Relaxed crystal structures

Pr2Pd2Cd (P4/mbm), relaxed in r2SCAN:
{"group": "P4/mbm", "cell": {"a": 7.825, "c": 3.936}, "sites": [["Pr", "4g", 0.1749, 0.6749, 0], ["Pd", "4h", 0.3733, 0.8733, 0.5], ["Cd", "2b", 0, 0, 0.5]]}

Ho2Ni2In (P4/mbm), relaxed in r2SCAN:
{"group": "P4/mbm", "cell": {"a": 7.324, "c": 3.596}, "sites": [["Ho", "4g", 0.1757, 0.6757, 0], ["Ni", "4h", 0.3811, 0.8811, 0.5], ["In", "2b", 0, 0, 0.5]]}

Ce2InGe2 (P4/mbm), relaxed in r2SCAN:
{"group": "P4/mbm", "cell": {"a": 7.578, "c": 4.37}, "sites": [["Ce", "4g", 0.1814, 0.6814, 0], ["In", "2b", 0, 0, 0.5], ["Ge", "4h", 0.3832, 0.8832, 0.5]]}

Sc2Ni2In (P4/mbm), relaxed in PBEsol:
{"group": "P4/mbm", "cell": {"a": 7.09, "c": 3.278}, "sites": [["Sc", "4g", 0.1707, 0.6707, 0], ["Ni", "4h", 0.3769, 0.8769, 0.5], ["In", "2b", 0, 0, 0.5]]}

Pr2InGe2 (P4/mbm), relaxed in r2SCAN:
{"group": "P4/mbm", "cell": {"a": 7.609, "c": 4.386}, "sites": [["Pr", "4g", 0.1805, 0.6805, 0], ["Ge", "4h", 0.3834, 0.8834, 0.5], ["In", "2b", 0, 0, 0.5]]}

Pr2MgGe2 (P4/mbm), relaxed in r2SCAN:
{"group": "P4/mbm", "cell": {"a": 7.517, "c": 4.433}, "sites": [["Pr", "4g", 0.1792, 0.6792, 0], ["Ge", "4h", 0.3809, 0.8809, 0.5], ["Mg", "2b", 0, 0, 0.5]]}
